Relaxed structures: F-43m GaAs(110) on Fm-3m BaO(100)

2 cells of GaAs(110) on 3 of BaO(100), with [1-10] along [011]; the film is strained by +3.6% and −2.4% in the plane and −0.7% along its normal. The learned potential PET-MAD placed the film on the substrate, for up to three pairs of terminations. DFT then relaxed up to 6 Å on each side of the interface, with the rest of the substrate held and the rest of the film rigid, and the same atoms of each slab alone.

The interface (24 As, 21 Ba, 24 Ga and 21 O atoms), relaxed in r2SCAN+rVV10:
90
Lattice="3.9007 0 0 0 11.702 0 0 0 56" pbc="T T F"
Ba 3.9 3.9 6.907
Ba 3.9 7.8 6.907
Ba 3.9 11.701 6.907
O 1.946 1.942 7.045
O 1.946 5.843 7.045
O 1.946 9.743 7.045
O 3.893 0.004 9.579
Ba 1.953 1.954 9.637
O 3.893 3.905 9.579
Ba 1.953 5.855 9.637
O 3.893 7.806 9.579
Ba 1.953 9.755 9.637
Ba 0 0 12.417
O 1.95 1.95 12.417
Ba 0 3.901 12.417
O 1.95 5.851 12.417
Ba 0 7.801 12.417
O 1.95 9.752 12.417
O 0 0 15.175
Ba 1.95 1.95 15.175
O 0 3.901 15.175
Ba 1.95 5.851 15.175
O 0 7.801 15.175
Ba 1.95 9.752 15.175
Ba 0 0 17.934
O 1.95 1.95 17.934
Ba 0 3.901 17.934
O 1.95 5.851 17.934
Ba 0 7.801 17.934
O 1.95 9.752 17.934
Ba 1.954 1.937 20.742
Ba 1.953 5.855 20.7
Ba 1.953 9.763 20.717
O 0.004 0.012 20.811
O 0.004 3.894 20.77
O 0.004 7.8 20.779
O 1.958 5.877 23.293
O 1.959 9.754 23.286
O 1.958 1.937 23.374
Ba 0.005 3.923 23.444
Ba 0.004 7.806 23.445
Ba 0.004 11.67 23.522
As 0.012 9.458 26.767
As 0.012 3.608 26.86
Ga 1.963 2.34 27.408
Ga 1.962 8.219 27.434
Ga 0.013 4.894 28.948
Ga 0.013 10.712 28.908
As 1.963 0.49 28.975
As 1.963 6.372 29
Ga 1.963 1.972 30.973
As 0.012 3.457 30.962
Ga 1.963 7.837 30.99
As 0.012 9.315 30.957
As 1.963 0.521 32.952
Ga 0.012 4.898 32.952
As 1.963 6.372 32.952
Ga 0.012 10.749 32.952
Ga 1.962 1.972 34.935
As 0.012 3.447 34.935
Ga 1.962 7.824 34.935
As 0.012 9.298 34.935
As 1.963 0.521 36.917
Ga 0.012 4.898 36.917
As 1.963 6.372 36.917
Ga 0.012 10.749 36.917
Ga 1.962 1.972 38.9
As 0.012 3.447 38.9
Ga 1.962 7.824 38.9
As 0.012 9.298 38.9
As 1.963 0.521 40.882
Ga 0.012 4.898 40.882
As 1.963 6.372 40.882
Ga 0.012 10.749 40.882
Ga 1.962 1.972 42.865
As 0.012 3.447 42.865
Ga 1.962 7.824 42.865
As 0.012 9.298 42.865
Ga 0.014 4.911 44.831
Ga 0.014 10.762 44.831
As 1.965 0.544 44.861
As 1.965 6.395 44.861
As 0.017 3.433 46.812
As 0.017 9.284 46.812
Ga 1.969 1.957 46.912
Ga 1.969 7.808 46.912
Ga 0.013 5.302 48.349
Ga 0.013 11.153 48.349
As 1.964 0.679 49.031
As 1.964 6.53 49.031

The strained slab of F-43m GaAs(110) alone (24 As and 24 Ga atoms), relaxed in r2SCAN+rVV10:
48
Lattice="3.9007 0 0 0 11.702 0 0 0 35.84" pbc="T T F"
As 0.011 3.614 6.798
As 0.009 9.465 6.798
Ga 1.961 2.387 7.479
Ga 1.959 8.239 7.48
Ga 0.016 4.892 8.915
Ga 0.015 10.743 8.916
As 1.964 0.516 9.015
As 1.965 6.368 9.015
Ga 1.961 1.993 10.997
As 0.011 3.479 10.967
Ga 1.961 7.845 10.998
As 0.01 9.33 10.968
As 1.959 0.531 12.963
Ga 0.008 4.907 12.963
As 1.959 6.382 12.963
Ga 0.008 10.758 12.963
Ga 1.959 1.982 14.945
As 0.009 3.456 14.945
Ga 1.959 7.833 14.945
As 0.009 9.307 14.945
As 1.959 0.531 16.928
Ga 0.008 4.907 16.928
As 1.959 6.382 16.928
Ga 0.008 10.758 16.928
Ga 1.959 1.982 18.911
As 0.009 3.456 18.911
Ga 1.959 7.833 18.911
As 0.009 9.307 18.911
As 1.959 0.531 20.893
Ga 0.008 4.907 20.893
As 1.959 6.382 20.893
Ga 0.008 10.758 20.893
Ga 1.959 1.982 22.876
As 0.009 3.456 22.876
Ga 1.959 7.833 22.876
As 0.009 9.307 22.876
Ga 0.011 4.92 24.841
Ga 0.011 10.771 24.841
As 1.961 0.554 24.872
As 1.961 6.405 24.872
As 0.014 3.442 26.823
As 0.014 9.293 26.823
Ga 1.965 1.966 26.923
Ga 1.965 7.817 26.923
Ga 0.009 5.311 28.36
Ga 0.009 11.162 28.36
As 1.961 0.688 29.042
As 1.961 6.539 29.042
